Relaxed structures from a DFT study of Cu-Al divacancy in CuAl2 (I4/mcm)

They can include metastable forms and reference structures, such as a clean host or a free molecule. Learned potentials proposed many of the starting structures, and made any amorphous part.

A periodic cell (Al63Cu31), relaxed in r2SCAN:
94
Lattice="0 12.0034 0 -12.0034 0 0 -6.0017 6.0017 9.5986" pbc="T T T"
Cu -8.974 3.034 1.193
Cu -3.021 2.991 1.191
Cu -12.018 5.995 1.196
Cu -8.99 8.993 1.199
Cu -3.018 8.959 1.199
Cu -12.005 12.003 1.193
Cu -6.001 12.023 1.194
Al -4.102 5.03 2.274
Al -11.031 2.052 2.392
Al -5.042 2.058 2.405
Al -12.98 3.958 2.396
Al -6.911 4.035 2.355
Al -9.947 5.059 2.409
Al -7.981 6.943 2.375
Al -2.097 6.908 2.415
Al -11.038 8.039 2.393
Al -5.074 7.987 2.384
Al -12.967 9.954 2.4
Al -6.947 9.952 2.407
Al -9.954 11.047 2.39
Al -3.963 11.024 2.397
Al -8.033 12.983 2.381
Al -2.049 12.96 2.402
Cu -8.985 3.005 3.591
Cu -3.004 3.013 3.592
Cu -12.012 6.002 3.598
Cu -6.004 6.007 3.568
Cu -9.008 9.005 3.601
Cu -3.001 8.996 3.603
Cu -11.998 12.006 3.589
Cu -5.997 12.005 3.598
Al -11.055 3.942 4.798
Al -5.037 3.985 4.777
Al -8.031 5.048 4.788
Al -14.063 5.058 4.793
Al -9.944 6.948 4.783
Al -3.967 6.958 4.788
Al -6.962 8.037 4.79
Al -12.943 8.06 4.806
Al -5.054 9.943 4.796
Al -11.039 9.986 4.817
Al -14.033 11.05 4.807
Al -8.061 11.06 4.801
Al -9.969 12.96 4.807
Al -3.942 12.95 4.811
Al -12.964 14.038 4.805
Al -6.942 14.062 4.788
Cu -11.999 6.004 5.996
Cu -5.996 6.005 6.005
Cu -14.986 9.007 6.003
Cu -9.005 9.015 6.002
Cu -12.005 12.009 6.026
Cu -6.01 12.004 5.996
Cu -15.009 15.007 5.993
Cu -9.002 14.998 5.992
Al -15.955 5.045 7.204
Al -9.964 5.022 7.198
Al -14.035 6.981 7.214
Al -8.051 6.959 7.193
Al -11.044 8.06 7.189
Al -5.03 8.054 7.202
Al -12.913 10.037 7.239
Al -6.979 9.959 7.198
Al -15.949 11.061 7.185
Al -13.983 12.945 7.219
Al -8.099 12.91 7.179
Al -11.076 13.988 7.21
Al -5.036 14.04 7.202
Al -12.949 15.954 7.188
Al -6.965 15.955 7.194
Al -10.103 11.032 7.32
Cu -12.002 6.021 8.4
Cu -6.003 6.001 8.402
Cu -14.976 9.035 8.401
Cu -9.023 8.992 8.404
Cu -6.016 11.996 8.399
Cu -14.991 14.995 8.395
Cu -9.019 14.961 8.396
Al -9.945 6.947 9.597
Al -15.949 6.971 9.597
Al -6.957 8.054 9.597
Al -12.863 8.17 9.597
Al -17.026 9.967 9.597
Cu -11.13 10.139 9.596
Al -8.118 11.046 9.596
Al -13.824 11.09 9.597
Al -15.927 12.931 9.597
Al -10.177 12.911 9.597
Al -12.947 13.935 9.597
Al -6.974 14.035 9.597
Al -17.05 15.949 9.597
Al -11.056 15.944 9.597
Al -14.037 17.034 9.597
Al -8.048 17.015 9.597

A periodic cell (Al63Cu31), relaxed in r2SCAN:
94
Lattice="0 12.0034 0 -12.0034 0 0 -6.0017 6.0017 9.5986" pbc="T T T"
Al -3.944 0.975 0.002
Al -2.045 5.007 0.006
Al -9.957 6.992 0.005
Al -8.057 11.025 0.002
Al -6.007 6.01 1.13
Cu -8.99 2.996 1.191
Cu -2.983 2.984 1.203
Cu -12.003 6 1.196
Cu -9.016 9.014 1.203
Cu -3.011 9.005 1.192
Cu -12.002 12.002 1.189
Cu -6.001 12.003 1.201
Al -11.043 2.034 2.394
Al -5.018 2.032 2.402
Al -12.954 3.948 2.412
Al -9.98 5.018 2.397
Al -3.868 5.011 2.449
Al -2.025 6.979 2.398
Al -11.051 8.053 2.412
Al -12.962 9.967 2.394
Al -6.984 9.971 2.403
Al -9.977 11.039 2.396
Al -3.934 11.078 2.418
Al -8.068 12.926 2.417
Al -2.025 12.964 2.395
Al -6.961 3.865 2.455
Al -8.141 6.984 2.458
Al -5.039 8.137 2.458
Cu -5.999 5.999 3.54
Cu -9.019 2.994 3.601
Cu -2.994 2.982 3.611
Cu -12.003 6 3.604
Cu -9.007 9.019 3.612
Cu -2.982 9.007 3.601
Cu -12.003 12.002 3.593
Cu -6.001 12.003 3.603
Al -11.066 3.946 4.813
Al -5.039 3.961 4.816
Al -14.048 5.037 4.806
Al -8.051 5.063 4.785
Al -3.951 6.936 4.785
Al -9.957 6.963 4.807
Al -6.963 8.039 4.816
Al -12.939 8.055 4.814
Al -11.036 9.975 4.788
Al -5.048 9.954 4.787
Al -14.048 11.058 4.799
Al -8.052 11.057 4.807
Al -9.958 12.946 4.798
Al -3.95 12.948 4.807
Al -12.968 14.029 4.788
Al -6.954 14.05 4.787
Cu -12.003 6 5.998
Cu -6.001 6 5.98
Cu -14.997 8.996 5.987
Cu -9 9.013 6.01
Cu -12.003 12.001 5.996
Cu -6.001 12.002 5.997
Cu -15.005 14.991 6.009
Cu -9.009 15.008 5.987
Al -15.984 5.03 7.194
Al -9.933 5.082 7.176
Al -14.073 6.918 7.176
Al -8.021 6.971 7.194
Al -11.03 8.047 7.205
Al -5.037 8.029 7.181
Al -12.932 9.949 7.178
Al -6.951 9.947 7.198
Al -15.956 11.044 7.179
Al -9.976 11.015 7.246
Al -8.048 12.962 7.179
Al -11.074 14.053 7.178
Al -5.052 14.058 7.197
Al -12.975 15.955 7.205
Al -6.965 15.975 7.182
Al -14.026 12.992 7.251
Cu -12.004 6.001 8.397
Cu -6.002 6 8.396
Cu -14.993 8.983 8.38
Cu -8.982 8.984 8.408
Cu -12.001 11.999 8.387
Cu -6.001 12.002 8.395
Cu -15.025 15.02 8.408
Cu -9.014 15.021 8.38
Al -14.113 11.038 9.52
Al -9.892 12.965 9.522
Al -15.959 6.953 9.587
Al -12.995 7.997 9.596
Al -6.938 8.048 9.594
Al -17.041 9.959 9.585
Al -6.964 14.045 9.586
Al -17.066 15.955 9.595
Al -11.006 16.012 9.597
Al -8.047 17.05 9.588

A periodic cell (Al63Cu31), relaxed in r2SCAN:
94
Lattice="0 12.0034 0 -12.0034 0 0 -6.0017 6.0017 9.5986" pbc="T T T"
Al -3.959 0.977 0.002
Al -5.055 4.003 0.011
Al -3.968 6.92 0.002
Al -11.068 9.963 0
Cu -8.987 3.023 1.194
Cu -3.013 3.03 1.196
Cu -11.974 6.017 1.194
Cu -9.006 9.02 1.196
Cu -3.03 8.996 1.194
Cu -12.006 12.017 1.191
Cu -5.997 11.996 1.196
Al -7.975 6.987 2.33
Al -11.043 2.049 2.396
Al -5.048 2.055 2.403
Al -12.966 3.972 2.393
Al -6.94 4.012 2.385
Al -9.941 5.055 2.413
Al -4.005 5.066 2.39
Al -2.047 6.962 2.396
Al -5.045 8.009 2.401
Al -11.05 8.068 2.402
Al -6.954 9.934 2.396
Al -12.975 9.973 2.395
Al -9.963 11.055 2.401
Al -3.933 11.073 2.413
Al -8.039 12.971 2.391
Al -2.041 12.979 2.381
Cu -6.011 6.018 3.523
Cu -9.002 3.005 3.598
Cu -2.998 3.008 3.599
Cu -12.001 6.006 3.596
Cu -9.005 9.004 3.595
Cu -3.002 9.01 3.598
Cu -12.005 12.008 3.593
Cu -6.006 11.999 3.595
Al -11.063 3.944 4.814
Al -5.049 3.982 4.776
Al -14.067 5.06 4.789
Al -8.036 5.055 4.775
Al -9.946 6.952 4.792
Al -3.971 6.955 4.785
Al -6.963 8.03 4.8
Al -12.953 8.057 4.798
Al -5.059 9.944 4.778
Al -11.043 9.966 4.8
Al -14.047 11.056 4.802
Al -8.053 11.053 4.802
Al -9.963 12.96 4.797
Al -3.95 12.962 4.799
Al -12.978 14.033 4.789
Al -6.945 14.068 4.795
Cu -12.006 5.998 5.99
Cu -6.007 6.007 5.982
Cu -15.003 9.006 5.991
Cu -8.999 9.004 5.993
Cu -12.006 12.005 5.999
Cu -5.993 12.005 5.992
Cu -15.005 15 6.001
Cu -9.016 15.003 5.995
Al -15.977 5.053 7.175
Al -9.933 5.072 7.165
Al -14.048 6.959 7.19
Al -8.035 6.973 7.202
Al -11.041 8.043 7.192
Al -5.037 8.043 7.187
Al -12.937 9.963 7.189
Al -6.955 9.966 7.191
Al -9.956 11.045 7.191
Al -15.922 11.078 7.172
Al -8.042 12.96 7.196
Al -11.063 14.026 7.223
Al -5.051 14.07 7.183
Al -12.961 15.946 7.186
Al -6.97 15.978 7.184
Al -13.968 13.014 7.308
Cu -12 5.985 8.392
Cu -6.001 6.013 8.394
Cu -14.999 9.019 8.387
Cu -8.997 9.007 8.396
Cu -11.96 11.98 8.442
Cu -5.964 12.018 8.391
Cu -15.028 15.043 8.397
Cu -9.005 15.014 8.39
Al -15.955 6.973 9.591
Al -12.961 8.041 9.587
Al -6.956 8.06 9.596
Al -17.037 9.969 9.593
Al -13.961 11.041 9.589
Al -8.015 11.053 9.587
Al -15.905 12.991 9.597
Al -6.976 14.041 9.596
Al -11.026 15.978 9.591
Al -14.062 17.047 9.597
Al -8.046 17.058 9.592

A periodic cell (Al63Cu31), relaxed in r2SCAN:
94
Lattice="0 12.0034 0 -12.0034 0 0 -6.0017 6.0017 9.5986" pbc="T T T"
Al -9.957 0.939 0.004
Al -6.983 2.103 0.004
Al -11.039 3.946 0.003
Al -3.998 6.95 0.014
Al -6.914 8.038 0.005
Al -0.972 8.046 0.005
Al -8.033 11.032 0.002
Al -2.052 11.051 0.002
Cu -9.014 3 1.2
Cu -3.017 3.018 1.197
Cu -11.991 6.009 1.199
Cu -8.991 8.977 1.197
Cu -3.025 8.992 1.199
Cu -12.011 12.003 1.195
Cu -6.011 12.035 1.198
Al -6.98 4.026 2.338
Al -11.05 2.043 2.405
Al -5.049 2.063 2.416
Al -12.966 3.967 2.394
Al -9.929 5.052 2.399
Al -4.005 5.065 2.39
Al -8.004 6.96 2.404
Al -2.049 6.957 2.406
Al -5.06 8 2.394
Al -11.068 8.073 2.416
Al -12.974 9.965 2.384
Al -6.956 9.959 2.399
Al -9.968 11.035 2.398
Al -3.966 11.043 2.397
Al -8.062 12.959 2.406
Al -2.043 12.966 2.399
Cu -6.013 5.992 3.526
Cu -8.999 3.001 3.6
Cu -3 3.003 3.602
Cu -11.994 5.999 3.599
Cu -9.004 9.004 3.601
Cu -3.003 9.007 3.603
Cu -12.002 12.005 3.597
Cu -6 12.008 3.6
Al -11.048 3.953 4.806
Al -5.049 3.969 4.78
Al -8.025 5.043 4.804
Al -14.062 5.061 4.799
Al -9.938 6.947 4.782
Al -3.976 6.957 4.78
Al -6.949 8.034 4.787
Al -12.957 8.056 4.802
Al -5.054 9.942 4.793
Al -11.051 9.961 4.804
Al -14.028 11.031 4.792
Al -8.052 11.057 4.801
Al -3.938 12.946 4.818
Al -9.961 12.966 4.803
Al -12.955 14.046 4.801
Al -6.947 14.063 4.796
Cu -11.999 6.012 5.996
Cu -6.001 5.999 5.986
Cu -14.994 9.005 6.005
Cu -9 9.006 5.994
Cu -11.999 12.003 6.003
Cu -5.993 12.003 5.993
Cu -14.997 14.993 5.999
Cu -8.999 15.01 5.997
Al -15.972 5.037 7.188
Al -9.96 5.051 7.195
Al -14.063 6.956 7.187
Al -8.037 6.969 7.191
Al -5.046 8.033 7.179
Al -11.071 8.087 7.175
Al -6.953 9.961 7.194
Al -15.942 11.048 7.19
Al -9.959 11.071 7.192
Al -14.022 12.946 7.227
Al -8.038 12.967 7.196
Al -11.04 14.053 7.194
Al -5.066 14.076 7.17
Al -12.954 15.967 7.201
Al -6.968 15.975 7.206
Al -13.006 10.039 7.308
Cu -12.012 6.042 8.396
Cu -6.007 6.006 8.398
Cu -15.036 8.982 8.401
Cu -9.013 9.01 8.391
Cu -11.976 12.049 8.445
Cu -5.98 12.01 8.395
Cu -15.008 15.005 8.393
Cu -9.002 15.012 8.399
Al -9.962 6.971 9.596
Al -6.967 8.055 9.595
Al -11.035 10.049 9.594
Al -8.035 11.049 9.59
Al -15.967 12.979 9.595
Al -17.052 15.964 9.595
Al -11.047 15.994 9.591

A periodic cell (Al63Cu31), relaxed in r2SCAN:
94
Lattice="0 12.0034 0 -12.0034 0 0 -6.0017 6.0017 9.5986" pbc="T T T"
Cu -6.036 6.018 1.13
Cu -8.993 2.986 1.183
Cu -2.97 2.958 1.175
Cu -12.033 5.982 1.181
Cu -8.999 8.992 1.177
Cu -2.998 8.982 1.186
Cu -11.996 11.987 1.179
Cu -5.997 12.014 1.181
Al -6.933 3.971 2.348
Al -4.026 4.989 2.268
Al -11.028 2.022 2.389
Al -5.035 2.052 2.386
Al -12.947 3.931 2.389
Al -9.955 5.04 2.376
Al -2.075 6.923 2.401
Al -8.04 6.954 2.382
Al -11.042 8.034 2.382
Al -5.058 8.035 2.384
Al -12.96 9.957 2.385
Al -6.954 9.955 2.381
Al -9.962 11.026 2.37
Al -3.949 11.041 2.383
Al -8.063 12.929 2.406
Al -2.02 12.947 2.398
Cu -8.981 2.997 3.577
Cu -2.992 3 3.571
Cu -12.003 5.995 3.581
Cu -5.99 5.994 3.573
Cu -8.998 8.996 3.58
Cu -2.994 8.994 3.583
Cu -11.989 11.992 3.591
Cu -5.991 12.002 3.582
Al -11.052 3.932 4.778
Al -5.019 3.966 4.784
Al -14.046 5.038 4.774
Al -8.033 5.04 4.775
Al -9.944 6.946 4.771
Al -3.949 6.943 4.772
Al -6.954 8.033 4.773
Al -12.938 8.056 4.795
Al -5.045 9.942 4.775
Al -11.034 9.969 4.772
Al -14.025 11.045 4.789
Al -8.05 11.047 4.78
Al -9.96 12.945 4.797
Al -3.93 12.94 4.783
Al -12.947 14.018 4.796
Al -6.933 14.056 4.758
Cu -11.991 6.001 5.978
Cu -5.992 5.992 5.979
Cu -14.994 8.99 5.976
Cu -8.992 8.995 5.977
Cu -5.995 11.994 5.976
Cu -14.998 14.991 5.973
Cu -8.994 14.995 5.974
Cu -11.983 11.981 6.05
Al -15.956 5.02 7.192
Al -9.958 5.029 7.182
Al -14.064 6.927 7.161
Al -8.034 6.944 7.172
Al -5.023 8.026 7.178
Al -11.043 8.066 7.178
Al -6.946 9.932 7.17
Al -12.951 9.991 7.173
Al -15.95 11.038 7.178
Al -10.016 11.014 7.237
Al -13.991 12.934 7.182
Al -8.054 12.946 7.16
Al -11.056 13.988 7.187
Al -5.03 14.028 7.179
Al -12.948 15.945 7.17
Al -6.953 15.951 7.177
Cu -12 6.003 8.377
Cu -5.991 5.983 8.381
Cu -14.968 9.003 8.38
Cu -8.991 8.98 8.376
Cu -6.023 11.983 8.379
Cu -14.983 14.969 8.377
Cu -9.009 14.977 8.379
Al -15.953 6.944 9.58
Al -9.937 6.955 9.574
Al -12.966 8.031 9.58
Al -6.93 8.036 9.572
Al -17.023 9.961 9.575
Al -8.095 11.012 9.573
Al -14.03 11.08 9.571
Al -15.984 12.949 9.584
Al -10.038 12.961 9.581
Al -12.941 13.996 9.562
Al -6.961 14.034 9.579
Al -17.042 15.942 9.575
Al -11.038 15.96 9.585
Al -14.037 17.022 9.571
Al -8.044 17.029 9.58

A periodic cell (Al63Cu31), relaxed in r2SCAN:
94
Lattice="0 12.0034 0 -12.0034 0 0 -6.0017 6.0017 9.5986" pbc="T T T"
Al -3.945 0.987 0.008
Al -6.976 2.014 0.004
Al -11.035 3.956 0
Al -2.089 5.026 0.015
Al -5.01 9.955 0.001
Al -5.702 5.864 1.022
Cu -9 2.978 1.194
Cu -2.985 3.002 1.211
Cu -12.017 5.986 1.198
Cu -8.995 8.985 1.189
Cu -2.988 9.015 1.196
Cu -11.996 11.996 1.187
Cu -5.998 12.008 1.201
Al -11.033 2.028 2.386
Al -5.037 2.055 2.406
Al -12.922 3.929 2.432
Al -6.991 3.909 2.426
Al -9.953 5.039 2.395
Al -8.025 6.948 2.376
Al -1.984 7.026 2.417
Al -11.037 8.035 2.393
Al -5.047 8.139 2.422
Al -12.951 9.965 2.402
Al -6.986 9.989 2.404
Al -9.962 11.033 2.38
Al -3.951 11.058 2.408
Al -8.065 12.935 2.422
Al -2.026 12.959 2.408
Al -3.745 5.037 2.551
Cu -5.958 5.993 3.496
Cu -9.012 2.997 3.604
Cu -2.986 2.966 3.619
Cu -11.985 6.008 3.606
Cu -8.998 9 3.598
Cu -2.99 9.011 3.602
Cu -11.996 12.001 3.589
Cu -6.003 12.011 3.606
Al -11.048 3.955 4.801
Al -5.054 3.951 4.811
Al -14.02 5.046 4.816
Al -8.027 5.054 4.771
Al -9.932 6.956 4.797
Al -3.952 6.959 4.8
Al -6.946 8.033 4.764
Al -12.934 8.064 4.822
Al -11.035 9.971 4.782
Al -5.055 9.954 4.807
Al -14.047 11.049 4.79
Al -8.063 11.059 4.815
Al -3.962 12.944 4.814
Al -9.971 12.963 4.792
Al -12.945 14.049 4.809
Al -6.964 14.052 4.792
Cu -11.986 6.009 6.002
Cu -5.995 6.003 5.964
Cu -14.993 9.004 5.994
Cu -9.003 9.023 6.001
Cu -12.012 12.007 5.982
Cu -6.03 12.006 6.003
Cu -15.005 15.006 6.001
Cu -9.013 15.007 6.002
Al -15.978 5.04 7.189
Al -9.934 5.063 7.199
Al -14.06 6.933 7.177
Al -8.019 6.976 7.17
Al -5.026 8.026 7.185
Al -11.028 8.058 7.204
Al -12.956 9.946 7.186
Al -6.929 9.919 7.179
Al -16.002 11.021 7.198
Al -14.113 12.947 7.162
Al -8.102 12.944 7.188
Al -5.058 14.039 7.201
Al -12.943 15.948 7.194
Al -6.959 15.982 7.168
Al -10.047 11.019 7.314
Al -11.018 14 7.277
Cu -12.141 12.015 8.347
Cu -11.994 6.005 8.4
Cu -5.998 6.002 8.387
Cu -14.996 8.978 8.391
Cu -8.977 8.998 8.405
Cu -6.057 11.992 8.402
Cu -15.018 15.009 8.389
Cu -8.977 15.026 8.396
Al -15.962 6.943 9.584
Al -6.944 8.042 9.596
Al -14.105 11.03 9.578
Al -15.988 12.959 9.587
Al -12.964 14.073 9.555
Al -6.97 14.062 9.587
Al -17.045 15.956 9.583
Al -14.046 17.041 9.589
Al -8.048 17.065 9.591

A periodic cell (Al63Cu31), relaxed in r2SCAN:
94
Lattice="0 12.0034 0 -12.0034 0 0 -6.0017 6.0017 9.5986" pbc="T T T"
Al -0.974 2.036 0.003
Al -6.957 2.075 0.003
Al -2.05 5.047 0.003
Al -4.009 6.943 0.008
Al -6.944 7.998 0.012
Al -0.967 8.037 0.004
Al -11.047 9.96 0.002
Al -8.042 11.041 0.007
Al -2.044 11.033 0.017
Al -7.985 5.024 0.064
Cu -9.009 2.989 1.201
Cu -3.032 3.012 1.204
Cu -11.978 5.992 1.204
Cu -8.991 8.987 1.204
Cu -3.017 8.979 1.202
Cu -12.009 11.995 1.207
Cu -6 12.017 1.202
Al -11.07 2.046 2.397
Al -5.034 2.04 2.404
Al -12.98 3.97 2.4
Al -9.905 5.021 2.398
Al -3.97 5.089 2.397
Al -7.961 6.97 2.407
Al -2.016 6.958 2.409
Al -11.039 8.042 2.405
Al -5.059 8.007 2.387
Al -12.961 9.951 2.4
Al -6.963 9.97 2.41
Al -9.956 11.038 2.406
Al -3.963 11.031 2.397
Al -8.063 12.968 2.399
Al -2.047 12.956 2.405
Cu -9.028 2.969 3.599
Cu -3.006 2.997 3.606
Cu -11.969 5.992 3.604
Cu -5.961 6.03 3.554
Cu -9.001 8.992 3.61
Cu -2.998 9.003 3.601
Cu -12.005 11.998 3.603
Cu -6.001 12.025 3.605
Al -7.971 5 4.691
Al -11.055 3.942 4.813
Al -5.064 3.984 4.773
Al -14.047 5.05 4.8
Al -9.924 6.934 4.825
Al -3.958 6.965 4.806
Al -12.959 8.045 4.806
Al -6.94 8.046 4.808
Al -11.042 9.968 4.81
Al -5.043 9.967 4.804
Al -14.039 11.037 4.795
Al -8.05 11.053 4.806
Al -3.935 12.94 4.83
Al -9.978 12.959 4.822
Al -12.974 14.037 4.813
Al -6.963 14.067 4.809
Cu -11.999 6.005 6.005
Cu -6.008 6.006 5.997
Cu -15.004 9.007 6.004
Cu -9.004 9.005 6.006
Cu -12.013 12.003 6.015
Cu -6.008 12.012 6.006
Cu -15.021 15.011 6.001
Cu -9.006 15.015 5.995
Al -9.956 5.049 7.199
Al -15.968 5.051 7.199
Al -14.058 6.957 7.194
Al -8.05 6.954 7.196
Al -5.044 8.045 7.197
Al -11.063 8.066 7.218
Al -12.967 9.979 7.197
Al -6.954 9.954 7.199
Al -15.951 11.058 7.205
Al -9.976 11.056 7.213
Al -14.042 12.956 7.221
Al -8.069 12.951 7.207
Al -11.055 14.029 7.22
Al -5.066 14.067 7.181
Al -12.95 15.946 7.201
Al -6.98 15.981 7.208
Cu -12.012 6.012 8.402
Cu -6.006 6.003 8.403
Cu -15.01 9.006 8.401
Cu -9.007 9.001 8.399
Cu -6.003 12.005 8.4
Cu -15.008 15.006 8.398
Cu -9.004 15.002 8.397
Cu -12.019 11.992 8.475
Al -9.938 6.937 9.585
Al -15.967 6.955 9.596
Al -17.055 9.943 9.594
Al -11.051 10.001 9.596
Al -15.948 12.957 9.583
Al -11.054 15.956 9.594
